Relaxed surfaces of WTa2C2 (I4/mmm)

Miller indices refer to the conventional cell with roughly a = 3.1 Å, c = 12.5 Å. A slab's termination, or an adsorbate's site, needn't be the most stable one. Unless it was free, the lattice is the bulk crystal's, which may come from another functional.

A (110) slab (12 C, 12 Ta and 6 W atoms), relaxed in PBEsol:
30
Lattice="4.4174 0 0 -2.2087 6.24 0 0 0 25.9434" pbc="T T F"
C 0 2.026 7.315
C 2.209 4.214 7.315
Ta 2.209 2.098 7.534
Ta 0 4.142 7.534
W 0 0 7.777
W 2.209 0 9.473
C 2.209 2.092 9.639
C 0 4.148 9.639
Ta 0 2.025 9.702
Ta 2.209 4.215 9.702
Ta 2.209 2.018 11.842
Ta 0 4.222 11.842
C 0 2.087 11.876
C 2.209 4.153 11.876
W 0 0 12.012
W 2.209 0 13.931
Ta 0 2.018 14.102
C 2.209 2.087 14.067
C 0 4.153 14.067
Ta 2.209 4.222 14.102
Ta 2.209 2.025 16.242
Ta 0 4.215 16.242
C 0 2.092 16.305
C 2.209 4.148 16.305
W 0 0 16.47
W 2.209 0 18.167
Ta 0 2.098 18.409
Ta 2.209 4.142 18.409
C 2.209 2.026 18.629
C 0 4.214 18.629
